Relaxed structures from a DFT study of the reaction Ru(PF3)5* → Ru(PF3)4* + PF3* on Ru(0001) precovered with 2.5 I per nm²

They can include metastable forms and reference structures, such as a clean host or a free molecule. Learned potentials proposed many of the starting structures, and made any amorphous part.

A slab (I4Ru100), relaxed in rev-vdW-DF2 with the first 50 atoms held:
104
Lattice="13.5531 0 0 -6.7765 11.7373 0 0 0 30" pbc="T T F"
Ru 0 1.565 6
Ru 2.711 1.565 6
Ru 5.421 1.565 6
Ru 8.132 1.565 6
Ru 10.842 1.565 6
Ru -1.355 3.912 6
Ru 1.355 3.912 6
Ru 4.066 3.912 6
Ru 6.777 3.912 6
Ru 9.487 3.912 6
Ru -2.711 6.26 6
Ru 0 6.26 6
Ru 2.711 6.26 6
Ru 5.421 6.26 6
Ru 8.132 6.26 6
Ru -4.066 8.607 6
Ru -1.355 8.607 6
Ru 1.355 8.607 6
Ru 4.066 8.607 6
Ru 6.776 8.607 6
Ru -5.421 10.955 6
Ru -2.711 10.955 6
Ru 0 10.955 6
Ru 2.711 10.955 6
Ru 5.421 10.955 6
Ru 1.355 0.782 8.138
Ru 4.066 0.782 8.138
Ru 6.777 0.782 8.138
Ru 9.487 0.782 8.138
Ru 12.198 0.782 8.138
Ru 0 3.13 8.138
Ru 2.711 3.13 8.138
Ru 5.421 3.13 8.138
Ru 8.132 3.13 8.138
Ru 10.843 3.13 8.138
Ru -1.355 5.477 8.138
Ru 1.355 5.477 8.138
Ru 4.066 5.477 8.138
Ru 6.777 5.477 8.138
Ru 9.487 5.477 8.138
Ru -2.711 7.825 8.138
Ru 0 7.825 8.138
Ru 2.711 7.825 8.138
Ru 5.421 7.825 8.138
Ru 8.132 7.825 8.138
Ru -4.066 10.172 8.138
Ru -1.355 10.172 8.138
Ru 1.355 10.172 8.138
Ru 4.066 10.172 8.138
Ru 6.777 10.172 8.138
Ru 0.007 1.56 10.275
Ru 2.712 1.572 10.266
Ru 5.418 1.564 10.278
Ru 8.137 1.559 10.275
Ru 10.843 1.561 10.274
Ru -1.351 3.907 10.267
Ru 1.363 3.91 10.279
Ru 4.056 3.917 10.271
Ru 6.775 3.921 10.278
Ru 9.496 3.906 10.276
Ru -2.703 6.26 10.283
Ru 0.003 6.265 10.276
Ru 2.714 6.261 10.28
Ru 5.42 6.262 10.273
Ru 8.123 6.258 10.277
Ru -4.068 8.614 10.277
Ru -1.345 8.608 10.278
Ru 1.359 8.606 10.281
Ru 4.067 8.602 10.273
Ru 6.763 8.615 10.266
Ru 0.006 10.947 10.28
Ru -5.428 10.952 10.273
Ru -2.708 10.954 10.267
Ru 2.709 10.954 10.279
Ru 5.424 10.953 10.28
Ru 9.52 0.748 12.335
Ru 12.203 0.737 12.332
Ru 1.331 0.792 12.324
Ru 6.812 0.777 12.34
Ru 2.71 3.14 12.334
Ru 8.143 3.125 12.334
Ru 1.392 5.497 12.331
Ru 4.059 5.485 12.34
Ru 6.734 5.504 12.334
Ru 9.469 5.481 12.325
Ru -2.696 7.807 12.339
Ru 0.032 7.826 12.338
Ru 2.711 7.824 12.346
Ru 5.407 7.822 12.336
Ru 8.103 7.829 12.347
Ru -4.08 10.188 12.346
Ru 1.379 10.151 12.339
Ru 4.065 10.176 12.34
Ru 6.757 10.181 12.336
Ru 4.045 0.791 12.35
Ru 0.035 3.109 12.361
Ru 10.846 3.11 12.352
Ru 5.411 3.151 12.352
Ru -1.325 5.478 12.353
Ru -1.332 10.159 12.364
I 6.825 2.377 14.575
I -1.323 3.874 14.579
I 9.435 7.015 14.574
I -2.73 10.966 14.584
